Relaxed structures from a DFT study of Co at the coincidence interface of Rh(111) with Ta-terminated WC-type TaN(0001)

They can include metastable forms and reference structures, such as a clean host or a free molecule. Learned potentials proposed many of the starting structures, and made any amorphous part.

A periodic cell (CoN39Rh95Ta52, net moment 2.9 μB), relaxed in r2SCAN with the first 42 atoms held:
187
Lattice="10.7495 0 0 -5.3747 9.3093 0 -5.3747 3.1031 24.1894" pbc="T T T"
Rh 2.995 0.157 0.047
Rh 0.379 0.377 0.047
Rh -3.879 7.311 0.047
N 0.799 2.875 20.367
N 3.673 3.554 20.371
N -4.192 4.278 20.402
N -1.276 5.026 20.371
N 1.623 5.718 20.35
N -6.252 6.426 20.367
N -3.349 7.147 20.393
N -0.427 7.853 20.367
N 2.473 8.575 20.371
N -5.403 9.31 20.393
N -2.502 10.007 20.393
N 0.404 10.711 20.402
N -7.465 11.475 20.402
Ta 0.372 4.586 21.834
Ta 3.23 5.201 21.834
Ta 1.268 7.368 21.834
Ta -3.751 8.821 21.839
Ta 5.277 3.033 21.867
Ta -2.529 3.896 21.867
Ta -4.65 5.93 21.858
Ta -1.665 6.715 21.858
Ta -6.618 8.068 21.858
Ta -0.798 9.489 21.858
Ta -8.628 10.225 21.867
Ta -5.806 11.045 21.858
Ta -2.97 11.681 21.858
Rh 0.361 3.271 24.041
Rh 3.103 3.512 24.026
Rh -1.027 5.54 24.026
Rh 1.623 5.718 23.971
Rh -6.376 5.848 24.041
Rh 0.135 8.035 24.041
Rh -7.955 8.103 24.026
Rh -5.049 8.054 24.039
Rh -2.438 8.081 24.039
Rh -3.767 10.329 24.039
Rh -3.614 5.725 24.094
Rh -6.501 10.251 24.094
Rh -1.139 10.488 24.094
Rh 5.682 1.814 2.132
Rh 8.348 1.873 2.134
Rh 4.304 4.121 2.132
Rh 6.963 4.149 2.138
Rh -1.097 4.189 2.14
Rh 1.634 4.164 2.123
Rh 0.273 6.483 2.123
Rh 2.962 6.503 2.124
Rh 1.664 8.837 2.134
Rh 3.001 1.794 2.173
Rh 0.287 1.894 2.178
Rh -2.463 6.486 2.174
Rh 5.598 6.471 2.179
Rh -3.755 8.821 2.243
Rh -1.018 8.784 2.177
Rh 4.33 8.873 2.17
Rh 4.316 1.046 4.348
Rh 7.006 1.054 4.327
Rh -2.411 3.402 4.328
Rh 0.282 3.411 4.34
Rh 2.956 3.385 4.339
Rh 5.639 3.381 4.322
Rh -3.772 5.71 4.346
Rh -1.06 5.72 4.341
Rh 1.621 5.713 4.327
Rh 4.284 5.705 4.34
Rh 0.294 8.027 4.339
Rh 2.966 8.037 4.339
Rh -1.061 1.078 4.35
Rh 1.624 1.071 4.379
Rh -5.109 8.04 4.378
Rh -2.403 8.026 4.364
Rh -1.069 2.609 6.518
Rh 4.282 2.618 6.523
Rh 6.988 2.614 6.488
Rh -2.389 4.947 6.517
Rh 5.653 4.937 6.514
Rh 4.301 7.242 6.546
Rh -3.743 7.266 6.538
Rh -1.051 7.279 6.543
Rh -5.108 9.586 6.541
Rh -2.414 9.61 6.543
Rh 0.27 9.6 6.517
Rh 2.954 9.571 6.516
Rh 1.614 2.611 6.567
Rh 0.284 4.939 6.553
Rh 2.951 4.937 6.553
Rh 1.615 7.254 6.554
Rh 0.241 1.791 8.733
Rh 8.312 1.781 8.666
Co 2.913 1.864 8.717
Rh 5.604 1.878 8.656
Rh -1.042 4.131 8.715
Rh 4.308 4.188 8.711
Rh 7.042 4.176 8.658
Rh -2.381 6.522 8.715
Rh 5.699 6.492 8.735
Rh -3.754 8.839 8.718
Rh 1.571 8.812 8.717
Rh 4.305 8.78 8.716
Rh -1.108 8.892 8.73
Rh 1.631 4.138 8.773
Rh 0.265 6.488 8.769
Rh 2.958 6.495 8.768
Rh -2.381 3.278 10.823
Rh 5.711 3.485 10.82
Rh 1.475 10.385 10.841
Rh -1.156 10.523 10.941
Rh 0.342 3.307 11.024
Rh 3.05 3.534 11.031
Rh -1.006 5.569 11.03
Rh -3.617 5.689 10.96
Rh 4.336 5.828 11.023
Rh -5.069 8.023 11.013
Rh 0.16 8.02 11.025
Rh -2.415 8.097 11.008
Rh 2.796 8.062 11.025
Rh -6.555 10.261 10.973
Rh -3.799 10.354 11.001
Rh 1.615 5.723 11.117
Ta -0.429 1.733 13.203
Ta 2.411 2.367 13.206
Ta 5.289 3.038 13.196
Ta -2.527 3.897 13.196
Ta 0.369 4.588 13.243
Ta 3.233 5.198 13.242
Ta -4.641 5.933 13.204
Ta -1.667 6.723 13.204
Ta 1.272 7.377 13.242
Ta -6.616 8.071 13.205
Ta -3.752 8.829 13.201
Ta -0.789 9.505 13.19
Ta 2.123 10.235 13.2
N -2.083 2.167 14.666
N 0.804 2.876 14.697
N 3.678 3.555 14.695
N -4.188 4.286 14.666
N -1.274 5.028 14.695
N 1.625 5.721 14.72
N 4.501 6.43 14.697
N -3.346 7.152 14.662
N -0.427 7.86 14.693
N 2.475 8.58 14.697
N -5.4 9.312 14.664
N -2.5 10.009 14.661
N 0.406 10.714 14.666
Ta 2.455 2.373 16.093
Ta 5.346 3.086 16.089
Ta -2.516 3.817 16.089
Ta 0.381 4.531 16.105
Ta 3.277 5.237 16.105
Ta -4.585 5.957 16.091
Ta -1.688 6.678 16.092
Ta 1.217 7.394 16.105
Ta -6.64 8.112 16.093
Ta -3.749 8.824 16.084
Ta -0.848 9.534 16.088
Ta 2.047 10.26 16.09
Ta -5.814 10.981 16.091
N 0.798 2.854 17.532
N 3.696 3.56 17.533
N -4.169 4.284 17.532
N -1.281 5.007 17.532
N 1.625 5.72 17.535
N -6.23 6.436 17.532
N -3.343 7.152 17.529
N -0.444 7.869 17.531
N 2.46 8.593 17.533
N -5.401 9.306 17.53
N -2.506 10.011 17.529
N 0.391 10.729 17.532
N -7.471 11.456 17.533
Ta 5.344 3.084 18.977
Ta -2.518 3.815 18.977
Ta 0.379 4.53 18.963
Ta 3.276 5.236 18.963
Ta -4.586 5.954 18.972
Ta -1.69 6.675 18.969
Ta 1.216 7.391 18.963
Ta -6.641 8.111 18.97
Ta -3.751 8.822 18.97
Ta -0.849 9.532 18.971
Ta -8.704 10.258 18.977
Ta -5.816 10.979 18.972
Ta -2.922 11.68 18.969

A periodic cell (CoN39Rh95Ta52, net moment 2.6 μB), relaxed in r2SCAN with the first 42 atoms held:
187
Lattice="10.7495 0 0 -5.3747 9.3093 0 -5.3747 3.1031 24.1894" pbc="T T T"
Rh 2.995 0.157 0.047
Rh 0.379 0.377 0.047
Rh -3.879 7.311 0.047
N 0.799 2.875 20.367
N 3.673 3.554 20.371
N -4.192 4.278 20.402
N -1.276 5.026 20.371
N 1.623 5.718 20.35
N -6.252 6.426 20.367
N -3.349 7.147 20.393
N -0.427 7.853 20.367
N 2.473 8.575 20.371
N -5.403 9.31 20.393
N -2.502 10.007 20.393
N 0.404 10.711 20.402
N -7.465 11.475 20.402
Ta 0.372 4.586 21.834
Ta 3.23 5.201 21.834
Ta 1.268 7.368 21.834
Ta -3.751 8.821 21.839
Ta 5.277 3.033 21.867
Ta -2.529 3.896 21.867
Ta -4.65 5.93 21.858
Ta -1.665 6.715 21.858
Ta -6.618 8.068 21.858
Ta -0.798 9.489 21.858
Ta -8.628 10.225 21.867
Ta -5.806 11.045 21.858
Ta -2.97 11.681 21.858
Rh 0.361 3.271 24.041
Rh 3.103 3.512 24.026
Rh -1.027 5.54 24.026
Rh 1.623 5.718 23.971
Rh -6.376 5.848 24.041
Rh 0.135 8.035 24.041
Rh -7.955 8.103 24.026
Rh -5.049 8.054 24.039
Rh -2.438 8.081 24.039
Rh -3.767 10.329 24.039
Rh -3.614 5.725 24.094
Rh -6.501 10.251 24.094
Rh -1.139 10.488 24.094
Rh 5.686 1.819 2.133
Rh 8.352 1.878 2.137
Rh 4.31 4.125 2.134
Rh -1.096 4.197 2.137
Rh 1.64 4.168 2.123
Rh 6.967 4.157 2.135
Rh 0.277 6.488 2.122
Rh 2.968 6.507 2.123
Rh 1.669 8.841 2.133
Rh 3.007 1.799 2.17
Rh 0.294 1.896 2.181
Rh -2.46 6.489 2.17
Rh 5.605 6.475 2.18
Rh -3.747 8.823 2.245
Rh -1.015 8.789 2.181
Rh 4.335 8.875 2.17
Rh -1.052 1.084 4.349
Rh 4.327 1.052 4.349
Rh 7.019 1.063 4.319
Rh -2.403 3.411 4.328
Rh 0.29 3.418 4.339
Rh 2.965 3.393 4.34
Rh 5.646 3.386 4.328
Rh -1.054 5.727 4.335
Rh 1.628 5.723 4.325
Rh 4.294 5.714 4.34
Rh 0.303 8.036 4.339
Rh 2.975 8.044 4.339
Rh 1.629 1.081 4.372
Rh -3.762 5.721 4.35
Rh -5.099 8.048 4.379
Rh -2.392 8.044 4.379
Rh -1.061 2.616 6.518
Rh 1.613 2.63 6.545
Rh 4.298 2.634 6.518
Rh 7.002 2.615 6.488
Rh 5.666 4.946 6.519
Rh -2.377 4.958 6.513
Rh 0.293 4.954 6.548
Rh -3.731 7.274 6.545
Rh 4.312 7.254 6.547
Rh -5.092 9.595 6.541
Rh 0.274 9.601 6.528
Rh 2.963 9.582 6.513
Rh 2.962 4.951 6.553
Rh -1.034 7.295 6.556
Rh 1.628 7.269 6.551
Rh -2.389 9.606 6.561
Rh 0.264 1.799 8.735
Rh 8.326 1.79 8.659
Rh 2.946 1.852 8.718
Rh 5.61 1.873 8.661
Rh -3.688 4.188 8.661
Rh -1.029 4.151 8.708
Rh 4.329 4.208 8.716
Rh -5.031 6.502 8.738
Rh -2.356 6.538 8.716
Rh -3.727 8.826 8.725
Rh 1.571 8.818 8.714
Rh 4.321 8.789 8.716
Co -1.08 8.873 8.72
Rh 1.634 4.169 8.767
Rh 0.277 6.506 8.762
Rh 2.972 6.51 8.768
Rh -2.354 3.299 10.816
Rh 5.74 3.505 10.832
Rh 1.512 10.407 10.823
Rh 0.357 3.325 11.016
Rh 3.071 3.533 11.038
Rh -0.985 5.6 11.021
Rh -3.596 5.71 10.968
Rh 4.348 5.835 11.021
Rh -5.05 8.032 11.016
Rh -2.385 8.119 11.011
Rh 0.182 8.056 10.991
Rh 2.813 8.073 11.027
Rh -6.532 10.274 10.961
Rh -3.78 10.368 11.013
Rh -1.1 10.533 10.963
Rh 1.633 5.73 11.115
Ta -0.436 1.731 13.202
Ta 2.403 2.368 13.208
Ta 5.276 3.03 13.197
Ta -2.537 3.885 13.195
Ta 0.365 4.584 13.241
Ta 3.23 5.197 13.243
Ta -4.649 5.923 13.203
Ta -1.677 6.706 13.206
Ta 1.263 7.373 13.233
Ta 4.13 8.069 13.206
Ta -3.755 8.816 13.201
Ta -0.806 9.487 13.199
Ta 2.114 10.226 13.196
N -2.09 2.16 14.664
N 0.798 2.872 14.697
N 3.672 3.553 14.697
N -4.195 4.279 14.666
N -1.28 5.021 14.694
N 1.62 5.719 14.717
N 4.496 6.426 14.697
N -3.353 7.145 14.664
N -0.434 7.852 14.695
N 2.469 8.573 14.693
N -5.404 9.308 14.663
N -2.505 10.004 14.663
N 0.395 10.706 14.663
Ta 2.45 2.369 16.094
Ta 5.341 3.082 16.089
Ta -2.521 3.811 16.088
Ta 0.377 4.528 16.105
Ta 3.273 5.234 16.105
Ta -4.589 5.952 16.091
Ta -1.693 6.672 16.093
Ta 1.212 7.389 16.103
Ta -6.644 8.109 16.093
Ta -3.754 8.82 16.084
Ta -0.853 9.53 16.09
Ta 2.042 10.255 16.088
Ta -5.819 10.977 16.091
N 0.795 2.852 17.532
N 3.692 3.557 17.533
N -4.172 4.281 17.532
N -1.284 5.004 17.532
N 1.621 5.718 17.534
N -6.233 6.434 17.532
N -3.346 7.149 17.529
N -0.447 7.865 17.531
N 2.457 8.59 17.532
N -5.404 9.304 17.53
N -2.509 10.008 17.529
N 0.388 10.726 17.532
N -7.474 11.453 17.532
Ta 5.343 3.082 18.977
Ta -2.52 3.813 18.977
Ta 0.378 4.529 18.963
Ta 3.274 5.234 18.963
Ta -4.588 5.953 18.972
Ta -1.691 6.674 18.969
Ta 1.215 7.39 18.963
Ta -6.642 8.11 18.969
Ta -3.752 8.821 18.97
Ta -0.851 9.531 18.971
Ta -8.705 10.257 18.976
Ta -5.818 10.978 18.971
Ta -2.923 11.679 18.97

A periodic cell (CoN39Rh95Ta52, net moment 2.4 μB), relaxed in r2SCAN with the first 42 atoms held:
187
Lattice="10.7495 0 0 -5.3747 9.3093 0 -5.3747 3.1031 24.1894" pbc="T T T"
Rh 2.995 0.157 0.047
Rh 0.379 0.377 0.047
Rh -3.879 7.311 0.047
N 0.799 2.875 20.367
N 3.673 3.554 20.371
N -4.192 4.278 20.402
N -1.276 5.026 20.371
N 1.623 5.718 20.35
N -6.252 6.426 20.367
N -3.349 7.147 20.393
N -0.427 7.853 20.367
N 2.473 8.575 20.371
N -5.403 9.31 20.393
N -2.502 10.007 20.393
N 0.404 10.711 20.402
N -7.465 11.475 20.402
Ta 0.372 4.586 21.834
Ta 3.23 5.201 21.834
Ta 1.268 7.368 21.834
Ta -3.751 8.821 21.839
Ta 5.277 3.033 21.867
Ta -2.529 3.896 21.867
Ta -4.65 5.93 21.858
Ta -1.665 6.715 21.858
Ta -6.618 8.068 21.858
Ta -0.798 9.489 21.858
Ta -8.628 10.225 21.867
Ta -5.806 11.045 21.858
Ta -2.97 11.681 21.858
Rh 0.361 3.271 24.041
Rh 3.103 3.512 24.026
Rh -1.027 5.54 24.026
Rh 1.623 5.718 23.971
Rh -6.376 5.848 24.041
Rh 0.135 8.035 24.041
Rh -7.955 8.103 24.026
Rh -5.049 8.054 24.039
Rh -2.438 8.081 24.039
Rh -3.767 10.329 24.039
Rh -3.614 5.725 24.094
Rh -6.501 10.251 24.094
Rh -1.139 10.488 24.094
Rh 5.675 1.807 2.133
Rh 8.339 1.867 2.135
Rh 4.297 4.114 2.132
Rh 6.956 4.145 2.134
Rh -1.107 4.183 2.139
Rh 1.625 4.157 2.124
Rh 0.265 6.475 2.122
Rh 2.955 6.497 2.125
Rh 1.656 8.83 2.134
Rh 2.993 1.788 2.172
Rh 0.278 1.888 2.181
Rh -2.471 6.477 2.171
Rh 5.593 6.466 2.178
Rh -3.76 8.814 2.245
Rh -1.027 8.776 2.178
Rh 4.323 8.867 2.17
Rh 4.307 1.036 4.348
Rh 6.996 1.042 4.324
Rh -2.425 3.391 4.327
Rh 0.266 3.4 4.345
Rh 2.944 3.377 4.338
Rh 5.626 3.369 4.323
Rh -3.784 5.703 4.347
Rh -1.075 5.713 4.342
Rh 1.607 5.706 4.325
Rh 4.272 5.697 4.337
Rh 0.284 8.018 4.337
Rh 2.955 8.026 4.341
Rh -1.075 1.065 4.351
Rh 1.611 1.061 4.379
Rh -5.121 8.029 4.377
Rh -2.414 8.024 4.375
Rh -1.091 2.59 6.523
Rh 1.581 2.612 6.543
Rh 4.272 2.613 6.513
Rh 6.98 2.596 6.484
Rh -2.405 4.929 6.515
Rh 2.932 4.931 6.548
Rh 5.639 4.925 6.513
Rh 4.285 7.23 6.545
Rh -3.758 7.25 6.54
Rh -1.062 7.256 6.538
Rh -5.123 9.572 6.543
Rh -2.427 9.592 6.541
Rh 0.259 9.584 6.519
Rh 2.938 9.555 6.522
Rh 0.263 4.926 6.555
Rh 1.6 7.242 6.556
Rh 0.228 1.772 8.741
Rh 2.916 1.841 8.727
Rh 8.285 1.754 8.679
Rh 5.585 1.862 8.661
Rh -1.076 4.1 8.729
Rh 4.29 4.19 8.7
Rh 7.023 4.153 8.657
Rh -2.399 6.492 8.72
Rh 5.683 6.475 8.733
Rh -3.771 8.803 8.722
Rh -1.109 8.841 8.738
Rh 1.557 8.794 8.731
Rh 4.289 8.764 8.721
Rh 1.596 4.137 8.768
Rh 0.245 6.462 8.764
Rh 2.94 6.483 8.774
Rh -2.438 3.229 10.85
Rh 5.666 3.453 10.798
Co -1.182 10.468 10.838
Rh 1.338 10.328 10.898
Rh 0.308 3.287 11.021
Rh 3.03 3.469 11.02
Rh -1.041 5.528 11.039
Rh -3.644 5.651 10.962
Rh 4.32 5.787 11.009
Rh -5.084 8.004 11.015
Rh 0.119 7.956 11.04
Rh 2.768 8.042 11.037
Rh -2.433 8.081 10.998
Rh -6.574 10.233 10.978
Rh -3.788 10.347 11.021
Rh 1.592 5.695 11.121
Ta -0.426 1.731 13.205
Ta 2.422 2.37 13.208
Ta 5.309 3.035 13.188
Ta -2.505 3.913 13.202
Ta 0.372 4.588 13.245
Ta 3.241 5.204 13.239
Ta -4.637 5.946 13.205
Ta -1.652 6.738 13.204
Ta 1.279 7.38 13.246
Ta -6.609 8.083 13.207
Ta -3.735 8.827 13.206
Ta -0.774 9.509 13.174
Ta 2.137 10.25 13.211
N -2.072 2.175 14.671
N 0.811 2.878 14.698
N 3.687 3.558 14.689
N -4.177 4.293 14.663
N -1.264 5.036 14.7
N 1.63 5.726 14.72
N 4.506 6.434 14.696
N -3.338 7.158 14.666
N -0.417 7.873 14.687
N 2.481 8.59 14.698
N -5.393 9.315 14.665
N -2.495 10.01 14.663
N 0.421 10.72 14.662
Ta 2.462 2.375 16.093
Ta 5.353 3.09 16.086
Ta -2.509 3.823 16.091
Ta 0.388 4.536 16.107
Ta 3.283 5.241 16.104
Ta -4.579 5.96 16.091
Ta -1.682 6.684 16.093
Ta 1.223 7.399 16.105
Ta -6.635 8.116 16.094
Ta -3.743 8.827 16.086
Ta -0.842 9.541 16.082
Ta 2.054 10.265 16.093
Ta -5.807 10.985 16.093
N 0.803 2.857 17.533
N 3.7 3.563 17.531
N -4.165 4.287 17.532
N -1.276 5.011 17.534
N 1.629 5.723 17.534
N -6.226 6.439 17.532
N -3.338 7.154 17.53
N -0.44 7.874 17.53
N 2.464 8.596 17.534
N -5.397 9.309 17.53
N -2.5 10.014 17.529
N 0.394 10.732 17.53
N -7.466 11.46 17.534
Ta 5.346 3.086 18.976
Ta -2.516 3.816 18.977
Ta 0.382 4.531 18.964
Ta 3.278 5.237 18.963
Ta -4.584 5.956 18.971
Ta -1.688 6.677 18.969
Ta 1.218 7.393 18.963
Ta -6.639 8.112 18.97
Ta -3.748 8.823 18.97
Ta -0.847 9.534 18.97
Ta -8.702 10.26 18.978
Ta -5.814 10.981 18.972
Ta -2.919 11.681 18.969

A slab (CoN39Rh95Ta52, net moment 9.9 μB), relaxed in r2SCAN with the first 42 atoms held:
187
Lattice="10.7495 0 0 -5.3747 9.3093 0 0 0 34.85" pbc="T T F"
N 0.803 2.876 13.643
N 3.677 3.555 13.647
N -1.272 5.027 13.647
N 1.627 5.719 13.626
N 4.501 6.427 13.643
N -0.423 7.855 13.643
N 2.477 8.576 13.647
N 10.725 0.002 13.669
N 2.876 0.699 13.669
N 5.783 1.403 13.678
N 8.663 2.167 13.678
N 6.561 4.279 13.678
N -3.345 7.148 13.669
Ta 4.581 0.181 15.133
Ta 7.5 0.917 15.143
Ta -0.427 1.738 15.133
Ta 2.408 2.373 15.134
Ta 5.281 3.034 15.143
Ta 8.224 3.897 15.143
Ta 0.376 4.587 15.11
Ta 3.234 5.202 15.11
Ta 6.103 5.931 15.133
Ta -1.661 6.716 15.134
Ta 1.272 7.369 15.11
Ta 4.135 8.069 15.134
Ta -3.747 8.822 15.115
Rh 1.627 5.719 17.247
Rh 1.612 1.021 17.314
Rh 0.365 3.272 17.317
Rh 3.107 3.513 17.302
Rh -1.023 5.542 17.302
Rh 4.377 5.85 17.317
Rh 0.139 8.036 17.317
Rh -2.434 8.082 17.314
Rh 2.798 8.104 17.302
Rh 5.704 8.055 17.314
Rh 9.627 0.943 17.37
Rh 4.24 1.18 17.37
Rh 7.139 5.726 17.37
Rh 6.875 1.106 17.512
Rh 8.373 3.261 17.512
Rh 5.757 3.482 17.512
Ta 4.521 0.229 6.504
Ta 7.415 0.946 6.505
Ta -0.44 1.661 6.504
Ta 2.454 2.376 6.503
Ta 5.349 3.093 6.505
Ta 8.241 3.809 6.505
Ta 0.386 4.525 6.5
Ta 3.281 5.241 6.5
Ta 6.175 5.957 6.504
Ta -1.681 6.674 6.503
Ta 1.214 7.391 6.5
Ta 4.108 8.107 6.503
Ta -3.748 8.822 6.505
N 2.868 0.705 7.97
N 5.762 1.422 7.971
N 8.656 2.139 7.971
N 0.8 2.854 7.968
N 3.695 3.569 7.968
N 6.588 4.287 7.971
N -1.269 5.003 7.968
N 1.627 5.719 7.964
N 4.522 6.436 7.968
N -3.335 7.152 7.97
N -0.441 7.868 7.968
N 2.455 8.585 7.968
N 5.349 9.301 7.97
Ta 4.522 0.228 9.37
Ta 7.417 0.946 9.371
Ta -0.44 1.663 9.37
Ta 2.455 2.376 9.367
Ta 5.348 3.092 9.371
Ta 8.241 3.81 9.371
Ta 0.386 4.526 9.363
Ta 3.281 5.241 9.363
Ta 6.174 5.957 9.37
Ta -1.682 6.674 9.367
Ta 1.215 7.391 9.363
Ta 4.109 8.107 9.367
Ta -3.748 8.822 9.37
N 2.87 0.704 10.811
N 5.765 1.421 10.812
N 8.655 2.143 10.812
N 0.8 2.855 10.804
N 3.696 3.566 10.805
N 6.585 4.285 10.812
N -1.272 5.005 10.805
N 1.627 5.719 10.796
N 4.521 6.435 10.804
N -3.337 7.151 10.811
N -0.44 7.867 10.804
N 2.458 8.587 10.805
N 5.349 9.303 10.811
Ta -0.439 1.67 12.25
Ta 2.456 2.373 12.246
Ta 0.384 4.53 12.235
Ta 3.279 5.237 12.235
Ta -1.685 6.675 12.246
Ta 1.219 7.39 12.235
Ta 4.111 8.11 12.246
Ta 4.528 0.224 12.25
Ta 7.423 0.948 12.256
Ta 5.347 3.086 12.256
Ta 8.236 3.815 12.256
Ta 6.167 5.955 12.25
Ta -3.748 8.822 12.251
Rh 0.277 0.28 19.596
Rh 2.967 0.303 19.591
Rh 5.604 0.266 19.639
Rh 8.289 0.279 19.634
Rh -1.011 2.581 19.637
Rh 1.669 2.637 19.597
Rh 4.334 2.672 19.632
Rh -2.363 4.9 19.632
Rh 0.315 4.92 19.604
Rh 2.976 4.981 19.598
Rh 5.668 5.003 19.641
Rh -1.061 7.226 19.598
Rh -3.728 7.268 19.595
Rh 1.591 7.258 19.598
Rh 4.275 7.295 19.604
Rh 7.003 2.617 19.703
Rh 0.304 1.825 21.797
Rh 2.978 1.845 21.802
Rh 5.648 1.843 21.828
Rh 8.351 1.831 21.829
Rh -1.039 4.149 21.815
Rh 1.641 4.166 21.801
Rh 4.323 4.194 21.811
Rh 7.012 4.177 21.829
Rh -2.404 6.49 21.799
Rh 0.275 6.48 21.801
Rh 2.967 6.511 21.793
Rh 5.662 6.519 21.802
Rh -3.747 8.823 21.792
Rh -1.08 8.813 21.802
Rh 1.601 8.817 21.811
Rh 4.309 8.826 21.802
Rh 1.633 1.065 24.011
Rh 4.312 1.058 24.01
Rh 7.004 1.061 24.012
Rh 9.703 1.066 24.009
Rh 0.295 3.401 24.015
Rh 2.97 3.397 24.003
Rh 5.659 3.398 24.013
Rh 8.36 3.396 24.011
Rh -1.048 5.713 24.013
Rh 1.623 5.716 24.004
Rh 4.312 5.728 24.006
Rh 7.004 5.728 24.01
Rh -2.402 8.043 24.011
Rh 0.282 8.034 24.005
Rh 2.971 8.046 24.003
Rh 5.661 8.051 24.012
Rh 0.286 0.293 26.187
Rh 2.972 0.288 26.189
Rh 5.658 0.284 26.186
Rh 8.348 0.29 26.181
Rh -1.046 2.634 26.183
Rh 1.62 2.633 26.186
Rh 4.31 2.618 26.185
Rh 7.007 2.62 26.185
Rh -2.383 4.946 26.183
Co 0.285 4.943 26.207
Rh 2.951 4.947 26.182
Rh 5.658 4.945 26.182
Rh -3.745 7.272 26.187
Rh -1.051 7.252 26.186
Rh 1.618 7.252 26.182
Rh 4.313 7.274 26.182
Rh 0.289 1.844 28.337
Rh 2.977 1.842 28.338
Rh 5.663 1.84 28.334
Rh 8.352 1.843 28.334
Rh -1.037 4.179 28.307
Rh 1.615 4.179 28.307
Rh 4.318 4.17 28.333
Rh 7.007 4.17 28.334
Rh -2.4 6.494 28.338
Rh 0.287 6.474 28.307
Rh 2.973 6.497 28.332
Rh 5.66 6.495 28.336
Rh -3.742 8.824 28.339
Rh -1.055 8.819 28.338
Rh 1.631 8.822 28.334
Rh 4.317 8.827 28.336
